Relaxed structures from a DFT study of randomly placed interstitial O atoms in Al3Zr (I4/mmm); D023 structure, 5.8 per 100 lattice sites

They can include metastable forms, forms that only their symmetry keeps from distorting, and reference structures, such as a clean host or a free molecule. Many lattices were held, and may come from another functional. Learned potentials proposed many of the starting structures, and made any amorphous part.

A periodic cell (156 Al, 12 O and 52 Zr atoms), relaxed in PBEsol with the lattice free:
220
Lattice="-8.0993 -12.148 0.0125 12.1637 -8.1086 0.0238 0.0152 -0.028 17.183" pbc="T T T"
Al 4.049 -18.243 0.046
Al -4.048 -14.177 0.029
Al -6.074 -12.164 0.013
Al 0.008 -10.123 0.028
Al 2.037 -4.048 0.037
Al 8.108 -14.172 0.052
Al -2.02 -8.096 0.06
Zr -0.084 -16.157 1.949
Zr 4.129 -16.124 2.01
Zr 0.035 -12.192 2.003
Zr -4.036 -12.091 2.041
Zr 4.067 -12.145 2.027
Zr 8.088 -12.092 2.029
Zr -4.192 -8.144 1.973
Zr 0.124 -8.107 1.958
Zr 4.057 -8.101 2.037
Zr 4.197 -4.107 1.978
Zr -0.152 -4.019 1.967
Zr -0.014 -0.097 1.976
Al 2.017 -18.237 2.095
Al 2.022 -14.186 2.099
Al -2.033 -14.139 2.149
Al -2.004 -10.127 2.132
Al 6.072 -10.114 2.148
Zr 8.11 -8.096 2.065
Al 2.062 -6.053 2.086
Al 6.11 -6.119 2.112
Al 2.034 -2.062 2.077
Al 6.111 -14.123 2.173
Al -6.145 -10.171 2.19
Al 2.047 -10.146 2.182
Al 10.085 -10.112 2.159
Al -2.037 -6.09 2.152
O 2.851 -17.219 3.415
O -1.11 -9.09 3.434
O -2.965 -7.129 3.427
O 1.137 -5.028 3.374
O 2.935 -3.068 3.404
Al 4.005 -18.306 4.327
Al 6.07 -16.18 4.349
Al 1.983 -15.88 4.301
Al -3.899 -14.138 4.327
Al -0.05 -14.119 4.287
Al 4.116 -14.114 4.315
Al 8.025 -14.059 4.348
Al -5.941 -12.357 4.251
Al 2.065 -12.194 4.298
Al -1.988 -12.123 4.327
Al 6.068 -12.099 4.307
Al 0.095 -10.247 4.322
Al 4.044 -10.143 4.301
Al 8.105 -10.135 4.326
Al 6.039 -8.169 4.32
Al 10.145 -8.177 4.333
Al 2.063 -8.1 4.316
Al 7.949 -6.213 4.288
Al 4.111 -6.143 4.337
Al 6.102 -4.081 4.307
Al -2.066 -4.035 4.311
Al -0.063 -2.041 4.33
Al -4.058 -10.182 4.364
Al -0.01 -6.15 4.369
Al -2.061 -8.13 4.634
Al 2.069 -4.101 4.609
O 0.958 -17.152 5.148
O -7.062 -11.321 5.24
Al 4.047 -16.191 6.411
Al 4.074 -12.138 6.435
Al 8.1 -8.129 6.442
Al -0.004 -16.209 6.474
Al -4.071 -12.191 6.484
Al -0.01 -12.15 6.503
Al 8.122 -12.149 6.499
Al 0.032 -8.119 6.527
Al 4.066 -8.144 6.459
Al -0.004 -4.064 6.473
Al 4.106 -4.095 6.512
Al 0.006 -0.048 6.523
Zr -2.011 -14.186 6.602
Zr 6.106 -14.152 6.601
Zr 2.053 -14.107 6.598
Zr 2.029 -10.147 6.565
Zr 6.095 -10.139 6.582
Zr 10.121 -10.147 6.635
Al -4.048 -8.071 6.555
Zr -1.999 -6.057 6.628
Zr 2.077 -6.123 6.628
Zr 6.055 -6.142 6.614
Zr 2.019 -18.293 6.663
Zr -2.048 -10.159 6.664
Zr -6.025 -10.063 6.653
Zr 2.057 -2.116 6.665
Al 4.063 -18.237 8.612
Al 2.042 -16.197 8.585
Al 0.023 -14.194 8.603
Al 4.056 -14.162 8.585
Al -6.051 -12.181 8.621
Al 2.053 -12.129 8.61
Al 6.08 -12.124 8.598
Al -4.054 -10.137 8.635
Al 0.017 -10.141 8.649
Al 4.065 -10.107 8.591
Al -1.977 -8.095 8.61
Al 2.05 -8.126 8.611
Al 6.097 -8.133 8.611
Al 10.114 -8.129 8.626
Al 0.038 -6.096 8.614
Al 4.071 -6.133 8.62
Al 8.108 -6.099 8.598
Al -2.032 -4.059 8.64
Al 2.064 -4.116 8.614
Al 6.077 -4.097 8.6
Al 0.011 -2.076 8.577
Al 6.068 -16.158 8.661
Al -4.02 -14.206 8.659
Al 8.123 -14.16 8.662
Al -1.994 -12.176 8.667
Al 8.109 -10.148 8.655
Zr 2.056 -18.243 10.632
Zr -1.952 -14.292 10.623
Zr 2.053 -14.158 10.585
Zr 6.029 -14.101 10.612
Zr -6.111 -10.12 10.567
Zr -2.091 -10.055 10.637
Zr 2.101 -10.102 10.619
Zr 6.036 -10.114 10.626
Zr 10.222 -10.094 10.625
Zr -1.931 -6.129 10.603
Zr 2.049 -6.105 10.637
Zr 6.093 -6.113 10.616
Zr 1.972 -2.119 10.597
Al 0.047 -16.246 10.732
Al -8.058 -12.14 10.734
Al 4.045 -12.13 10.734
Al -4.083 -8.065 10.747
Al 4.075 -8.101 10.737
Al 0.002 -4.107 10.749
Al 4.074 -16.19 10.755
Al -4.032 -12.183 10.803
Al 8.132 -12.167 10.818
Al 0.024 -12.143 10.753
Al 0.044 -8.141 10.775
Al 8.107 -8.137 10.779
Al 4.074 -4.091 10.761
O 7.157 -15.229 12.122
O -5.002 -13.16 12.111
O -0.933 -11.208 12.102
O 9.096 -11.195 12.126
Al 2.192 -16.338 12.85
Al -0.08 -14.052 12.843
Al 4.028 -18.295 12.906
Al 5.981 -16.379 12.949
Al -3.91 -14.386 12.943
Al 4.048 -14.161 12.891
Al 2.068 -12.148 12.901
Al 6.062 -12.137 12.91
Al -6.178 -12.029 12.945
Al -4.069 -10.125 12.926
Al 4.069 -10.145 12.902
Al 0.186 -10.007 12.943
Al 7.951 -10.015 12.941
Al -2 -8.092 12.928
Al 2.121 -8.087 12.892
Al 6.045 -8.074 12.889
Al 10.155 -8.113 12.908
Al 0.076 -6.157 12.897
Al 8.124 -6.154 12.89
Al 4.074 -6.083 12.894
Al -1.83 -4.185 12.917
Al 6.124 -4.165 12.874
Al 2.025 -4.125 12.9
Al 0.028 -2.041 12.897
Al -2.159 -12.272 12.966
Al -3.858 -6.001 12.974
O 1.079 -15.166 13.713
Al -1.969 -14.196 15.05
Al 2.051 -14.207 15.028
Al 6.091 -14.201 15.042
Al 2.072 -10.154 15.047
Al 10.151 -10.156 15.037
Al 2.054 -6.105 15.047
Al 2.068 -18.26 15.055
Al -6.033 -10.158 15.076
Al 6.089 -10.164 15.067
Al -1.999 -10.138 15.09
Zr 8.122 -8.142 15.144
Al -2.002 -6.12 15.097
Al 6.082 -6.14 15.052
Al 2.045 -2.069 15.064
Zr -0.018 -16.325 15.199
Zr 4.128 -16.253 15.184
Zr -8.072 -12.17 15.163
Zr -4.011 -12.174 15.201
Zr 4.068 -12.169 15.174
Zr 8.104 -12.212 15.192
Zr 0.033 -12.123 15.227
Zr -4.019 -8.133 15.238
Zr 0.045 -8.131 15.189
Zr 4.08 -8.131 15.154
Zr 0.009 -4.087 15.173
Zr 4.075 -4.092 15.163
Al 0.049 -14.2 17.143
Al -2.063 -4.07 17.145
Al -0.005 -2.055 17.143
Al -1.996 -16.213 17.154
Al 2.055 -16.235 17.185
Al 6.08 -16.213 17.162
Al 4.087 -14.184 17.169
Al -2 -12.189 17.198
Al 2.069 -12.151 17.184
Al 6.091 -12.16 17.191
Al -4.048 -10.171 17.179
Al 4.102 -10.152 17.194
Al 8.096 -10.145 17.187
Al 2.102 -8.167 17.152
Al 6.102 -8.16 17.188
Al 10.14 -8.157 17.184
Al 0.048 -6.093 17.183
Al 4.106 -6.131 17.161
Al 8.114 -6.146 17.195

A periodic cell (156 Al, 12 O and 52 Zr atoms), relaxed in PBEsol with the lattice free:
220
Lattice="10.1499 2.0436 8.6099 2.0396 14.1539 -8.5861 -10.0989 10.092 8.5799" pbc="T T T"
Zr 2.024 14.14 -6.558
Al 0.052 16.175 -6.524
Al 0.029 10.122 -4.285
Al 2.066 12.095 -4.273
Al 0.098 14.022 -4.304
Al 4.037 14.109 -4.286
Al 2.017 16.11 -4.298
O -1.068 15.2 -3.404
O -2.893 17.177 -3.394
Al 2.072 6.121 -2.116
Al 2.058 10.123 -2.112
Al 2.043 14.121 -2.14
Al 6.083 14.128 -2.101
Al -2.01 14.155 -2.148
Al -1.994 18.211 -2.09
Al 2.097 18.229 -2.128
Zr 0.041 8.128 -2.009
Zr 4.072 8.142 -2.024
Zr 0.052 12.079 -1.98
Zr 4.064 12.128 -1.997
Zr 4.054 16.12 -2.013
Zr 8.096 16.121 -1.958
Zr 0.17 16.23 -1.963
Zr -4.042 20.264 -1.998
Al 1.981 4.044 -0.073
Al 4.034 6.117 -0.071
Al 0.005 2.019 -0.046
Al 0.004 6.087 -0.014
Al -2.003 8.098 0.007
Al 2.051 8.12 0.019
Al 0.048 10.106 0.048
Al 4.096 10.12 0.043
Al -1.982 12.104 -0.003
Al 6.103 12.151 0.026
Al -4.064 14.145 -0.001
Al 4.084 14.148 0.018
Al 8.128 14.145 0.029
Al 0.025 14.17 -0.029
Al -1.997 16.211 -0.041
Al 2.097 16.171 0.043
Al 6.093 16.159 0.012
Al 10.169 16.182 -0.003
Al -4.023 18.222 0.008
Al 0.055 18.233 0.032
Al 4.107 18.212 -0.013
Al -6.058 20.217 0.012
Al -1.989 20.235 0.019
Al 2.065 20.223 0.034
Al -4.03 22.225 0.011
Al 6.064 8.083 0.061
Al 2.067 12.124 0.056
Zr 3.903 4.102 1.921
Zr 0.031 4.038 2.014
Al 1.935 6.107 2.037
Zr -0.029 8.035 2.007
Zr 8.166 8.189 2.018
Zr -3.981 12.13 1.962
Zr -0.049 12.203 2.017
Zr -4.035 16.192 2.013
Zr 0.04 16.185 1.975
Zr 4.071 16.202 1.99
Zr 8.124 16.174 2.01
Zr -8.071 20.225 2.037
Zr -4.03 20.225 2.026
Zr 4.106 20.245 2.046
Al 6.358 6.056 2.131
Zr -4.035 8.08 2.051
Zr 4.067 8.062 2.086
Al 2.066 10.092 2.149
Zr 4.148 12.157 2.058
Zr 8.137 12.154 2.051
Al -6.077 14.156 2.119
Al -2.029 14.199 2.066
Al 2.063 14.156 2.144
Al -2.003 18.212 2.141
Al 6.099 18.224 2.081
Zr 0.034 20.221 2.071
Al 2.014 1.982 2.167
Al -2.007 6.057 2.161
Al -1.986 10.084 2.178
Al 6.104 10.123 2.183
Al 6.112 14.171 2.168
Al 10.152 14.167 2.158
Al -6.049 18.218 2.17
Al 2.074 18.215 2.156
Al -6.05 22.218 2.155
Al -1.997 22.231 2.16
O 4.762 5.855 2.914
O 1.114 11.05 3.45
O -7.037 13.186 3.416
O 5.082 3.179 3.455
Al 8.19 18.256 4.006
Al 3.95 14.114 4.216
Al -2.123 16.034 4.25
Al 6.174 16.308 4.218
Al 3.996 1.883 4.339
Al 1.824 3.915 4.288
Al -1.955 4.095 4.272
Al -4.06 6.052 4.307
Al -0.005 6.082 4.297
Al -2.037 7.993 4.302
Al 2.058 8.07 4.304
Al 10.157 8.231 4.296
Al -4.171 9.931 4.26
Al -0.032 9.905 4.344
Al 8.17 10.197 4.323
Al -5.951 12.017 4.34
Al 6.136 12.125 4.324
Al -1.93 12.328 4.253
Al -4.074 14.135 4.293
Al 8.179 14.144 4.321
Al 0.073 14.217 4.284
Al -8.089 14.416 4.317
Al -6.027 16.225 4.3
Al 2.077 16.214 4.282
Al -8.052 18.223 4.298
Al -4.051 18.233 4.293
Al 4.072 18.225 4.296
Al 0.209 18.332 4.266
Al -6.028 20.216 4.302
Al -2 20.26 4.305
Al 2.116 20.278 4.323
Al 6.051 20.354 4.303
Al -4.03 22.211 4.297
Al 0.03 22.247 4.323
Al 4.073 22.279 4.316
Al -2.073 24.177 4.299
Al 8.191 6.265 4.369
Al 6.239 8.246 4.369
Al 4.101 10.095 4.355
Al 2.191 12.188 4.397
Al 4.233 6.369 4.552
Al 6.132 4.05 4.673
O 3.199 4.924 4.979
O -3.083 11.153 5.096
O -0.933 17.162 5.096
O 5.043 15.219 5.175
Al -4.043 8.077 6.442
Al -8.078 12.127 6.411
Al -4.019 12.103 6.449
Al 0.011 12.124 6.39
Al -4.015 16.181 6.427
Al 0.053 16.211 6.41
Al 0.058 20.22 6.434
Al 4.059 4.052 6.476
Al 8.168 4.073 6.494
Zr 10.188 6.172 6.534
Al 0.052 8.048 6.524
Al 8.17 8.178 6.497
Al 4.1 12.147 6.472
Al 8.181 12.137 6.486
Al 4.067 16.153 6.502
Al -4.028 20.253 6.477
Al 4.101 20.278 6.454
Al 0.049 24.236 6.476
Zr -2.012 6.046 6.575
Zr 2.033 6.102 6.588
Al 4.107 8.141 6.562
Zr -1.926 10.009 6.567
Zr -6.116 10.069 6.569
Zr 2.081 10.09 6.612
Zr 6.141 10.151 6.605
Zr 2.013 14.134 6.579
Zr 6.197 14.105 6.633
Zr -6.02 14.152 6.587
Zr -2.012 14.168 6.624
Zr 2.141 18.237 6.602
Zr -2.063 18.265 6.608
Zr -1.984 22.236 6.572
Zr 2.072 22.249 6.57
Zr 6.173 6.159 6.659
Zr 6.005 18.242 6.673
Al -1.998 12.069 8.517
Al 0.066 14.123 8.5
Al 6.111 4.055 8.597
Al 4.088 6.081 8.6
Al 8.178 6.114 8.609
Al -2.005 8.058 8.619
Al 2.065 8.09 8.625
Al 6.134 8.14 8.633
Al -8.1 10.073 8.583
Al -4.034 10.079 8.557
Al 0.044 10.063 8.616
Al 4.101 10.137 8.624
Al -6.068 12.1 8.585
Al 2.071 12.091 8.579
Al 6.131 12.123 8.637
Al 4.085 14.149 8.612
Al -4.019 14.173 8.643
Al -1.927 16.192 8.572
Al 2.057 16.195 8.625
Al 0.054 18.248 8.554
Al -1.98 20.264 8.609
Al 2.055 20.272 8.603
Al 0.051 22.245 8.604
Al 2.074 24.257 8.609
Al 4.057 18.287 8.66
Zr -1.814 14.052 10.475
Zr 6.144 6.107 10.586
Zr -6.079 10.055 10.59
Zr -2.025 10.116 10.626
Zr 2.075 10.086 10.621
Zr 1.954 14.064 10.578
Zr 2.044 18.307 10.608
Al 4.101 8.097 10.734
Al 0.052 12.02 10.681
Al -4.076 12.149 10.73
Al 0.058 20.281 10.738
Al 0.019 8.093 10.775
Al 4.095 12.152 10.753
Al 0.063 16.248 10.776
O -2.917 15.021 12.047
Al 0.041 10.073 12.893
Al 4.046 10.057 12.909
Al -2.115 11.864 12.934
Al 2.081 12.08 12.882
Al 0.251 14.3 12.892
O -1.108 13.281 13.564
Al 2.054 10.1 15.069
Zr 0.068 12.083 15.141

A periodic cell (156 Al, 12 O and 52 Zr atoms), relaxed in PBEsol with the lattice free:
220
Lattice="-12.17 4.0592 0.0204 -4.051 -16.2197 0.0284 -0.0364 -0.0213 17.1423" pbc="T T T"
Al -4.078 -14.179 0.037
Al -4.096 -10.139 0.033
Al -6.089 -8.119 0.021
Al -4.045 -6.092 0.025
Al -10.14 -4.065 0.028
Al -6.055 -4.094 0.023
Al -12.168 -2.036 0.036
Al -8.077 -2.04 0.05
Al -4.051 -2.042 0.034
Al -6.064 -0.025 0.024
Al -8.105 2.019 0.038
Al -12.202 2.057 0.03
Al -14.228 -12.134 0.083
Al -14.215 -8.117 0.087
Al -2.043 -8.118 0.057
Al -12.174 -6.119 0.1
Al -2.05 -4.055 0.07
Zr -8.162 -12.202 1.984
Zr -4.163 -12.184 2.027
Zr -12.107 -12.106 1.993
Zr -12.096 -8.194 2.029
Zr -4.045 -8.111 2.015
Zr -8.117 -4.053 2.021
Zr -12.125 -3.979 2.033
Zr -8.09 -0.065 2.019
Zr -12.163 0.01 2.045
Zr -4.075 -0.031 2.024
Zr -0.088 0.023 2.017
Al -6.155 -14.207 2.083
Al -10.103 -10.16 2.075
Zr -8.12 -8.117 2.068
Al -14.227 -6.069 2.13
Zr -4.056 -4.075 2.066
Al -10.162 2.034 2.14
Al -6.104 -10.138 2.155
Al -10.149 -6.065 2.206
Al -6.091 -6.086 2.153
Al -2.013 -6.085 2.164
Al -6.078 -2.054 2.17
Al -10.131 -2.015 2.176
Al -2.04 -2.043 2.174
Al -6.107 1.989 2.158
Al -14.237 -10.122 2.267
O -13.17 -6.907 3.405
O -9.18 2.974 3.444
Al -6.066 -12.335 4.235
Al -4.284 -14.343 4.255
Al -8.138 -14.236 4.295
Al -10.152 -12.179 4.296
Al -12.136 -10.131 4.316
Al -8.366 -10.069 4.269
Al -4.041 -10.139 4.301
Al -6.227 -8.238 4.26
Al -10.176 -8.053 4.332
Al -14.263 -8.043 4.334
Al -8.161 -6.045 4.308
Al -3.878 -5.942 4.268
Al -14.178 -3.994 4.324
Al -10.091 -3.992 4.304
Al -6.117 -4.02 4.305
Al -1.969 -4 4.311
Al -4.076 -2.066 4.303
Al -12.149 -2.005 4.323
Al -8.105 -2.019 4.313
Al -6.045 -0.06 4.283
Al -2.113 -0.078 4.303
Al -10.146 -0.02 4.311
Al -8.012 1.85 4.332
Al -12.187 2.02 4.319
Al -14.372 -12.133 4.388
Al -12.057 -5.841 4.391
O -7.198 -11.206 5.126
O -5.022 -7.127 5.087
O -15.377 -9.166 5.255
Al -8.144 -12.186 6.441
Al -12.217 -8.079 6.415
Al -8.142 -8.125 6.408
Al -4.049 -8.062 6.418
Al -4.059 -4.061 6.41
Al -4.094 -0.041 6.435
Al -12.134 -12.215 6.456
Al -4.081 -12.174 6.501
Al -12.167 -4.013 6.524
Al -8.151 -4.024 6.463
Al -12.162 0.016 6.471
Al -8.124 -0.015 6.48
Al -0.034 -0.041 6.454
Zr -6.102 1.998 6.539
Zr -6.158 -14.306 6.61
Zr -14.115 -10.254 6.627
Zr -10.215 -10.106 6.609
Zr -6.055 -10.134 6.63
Zr -10.165 -6.062 6.572
Zr -14.196 -5.991 6.642
Zr -6.176 -6.014 6.577
Zr -1.965 -6.034 6.601
Zr -10.141 -2.018 6.592
Zr -6.103 -2.035 6.574
Zr -2.051 -2.046 6.556
Zr -10.15 1.997 6.608
Al -4.083 -6.081 8.54
Al -8.123 -14.232 8.558
Al -4.072 -14.216 8.591
Al -14.187 -12.206 8.617
Al -6.129 -12.2 8.56
Al -10.136 -12.148 8.56
Al -12.146 -10.138 8.613
Al -8.137 -10.124 8.557
Al -4.04 -10.113 8.598
Al -14.215 -8.118 8.599
Al -10.155 -8.091 8.608
Al -6.096 -8.083 8.565
Al -12.159 -6.081 8.614
Al -8.154 -6.086 8.606
Al -14.154 -4.018 8.638
Al -10.134 -4.039 8.612
Al -6.101 -4.049 8.589
Al -2.031 -4.03 8.573
Al -12.151 -2.001 8.641
Al -8.102 -2.014 8.598
Al -4.07 -2.042 8.58
Al -10.139 0.013 8.594
Al -6.095 -0.01 8.613
Al -2.059 -0.044 8.584
Al -12.19 2.027 8.585
Al -8.096 2.001 8.616
Zr -6.186 -14.222 10.59
Zr -10.047 -14.103 10.558
Zr -14.133 -10.2 10.578
Zr -10.158 -10.144 10.614
Zr -6.076 -10.135 10.555
Zr -14.208 -6.077 10.581
Zr -6.075 -6.112 10.566
Zr -2.101 -6.036 10.57
Zr -6.064 -2.108 10.613
Zr -2.032 -2.038 10.609
Zr -10.047 -1.948 10.584
Zr -10.183 2.063 10.571
Al -4.084 -16.196 10.714
Al -4.086 -12.186 10.706
Al -8.085 -12.109 10.684
Al -8.112 -8.127 10.691
Zr -10.146 -6.077 10.665
Al -8.111 -4.058 10.704
Al -4.068 -4.063 10.678
Al -12.156 -4.019 10.748
Al -4.09 -0.051 10.725
Al -12.165 -0.001 10.718
Al -12.165 -12.198 10.756
Al -12.193 -8.104 10.767
Al -4.059 -8.123 10.755
Al -8.047 0.056 10.766
O -15.308 -9.07 12.054
O -13.113 -3.108 12.107
O -7.03 1.047 12.096
Al -8.218 -6.337 12.847
Al -9.997 -4.151 12.844
Al -5.917 -3.982 12.847
Al -12.272 2.172 12.81
Al -7.908 -14.335 12.883
Al -4.276 -14.281 12.917
Al -6.107 -12.155 12.865
Al -14.264 -12.137 12.892
Al -10.316 -11.935 12.874
Al -4.133 -10.178 12.859
Al -12.269 -10.093 12.894
Al -8.119 -10.118 12.857
Al -2.165 -8.278 12.916
Al -10.208 -8.196 12.898
Al -6.09 -8.158 12.853
Al -14.135 -7.959 12.932
Al -12.159 -6.141 12.894
Al -4.076 -6.097 12.869
Al -2.105 -4.05 12.875
Al -8.081 -2.073 12.893
Al -3.999 -2.055 12.875
Al -12.132 -1.787 12.895
Al -2.063 -0.084 12.862
Al -9.961 -0.05 12.851
Al -8.294 2.123 12.934
Al -6 -0.228 12.956
O -9.329 -13.353 13.503
O -7.05 -5.18 13.668
O -11.138 1.075 13.743
O -11.135 -3.055 13.78
Al -10.209 -10.165 15.014
Al -6.118 -10.148 15.022
Al -10.143 -6.124 14.984
Al -6.092 -6.135 15.001
Al -2.048 -2.021 15.012
Al -6.133 1.994 14.963
Al -6.149 -14.197 15.069
Zr -8.141 -12.15 15.101
Al -14.256 -10.134 15.053
Zr -4.078 -8.137 15.133
Al -14.263 -6.136 15.132
Al -2.066 -6.122 15.062
Al -6.088 -2.096 15.061
Al -10.176 -2.043 15.06
Zr -4.08 -0.078 15.13
Al -10.187 2.007 15.082
Zr -4.12 -16.158 15.17
Zr -12.269 -12.173 15.184
Zr -4.119 -12.165 15.188
Zr -8.164 -8.195 15.159
Zr -12.225 -8.134 15.164
Zr -12.254 -4.18 15.246
Zr -8.12 -4.07 15.214
Zr -4.025 -4.066 15.178
Zr -8.096 -0.066 15.212
Zr -12.302 -0.013 15.225
Al -8.193 -14.227 17.131
Al -10.165 -12.221 17.107
Al -6.156 -12.191 17.145
Al -12.218 -10.149 17.134
Al -2.092 -0.007 17.143
Al -8.143 -10.165 17.157
Al -10.159 -8.128 17.158
Al -8.13 -6.134 17.159
Al -10.181 -0.009 17.158
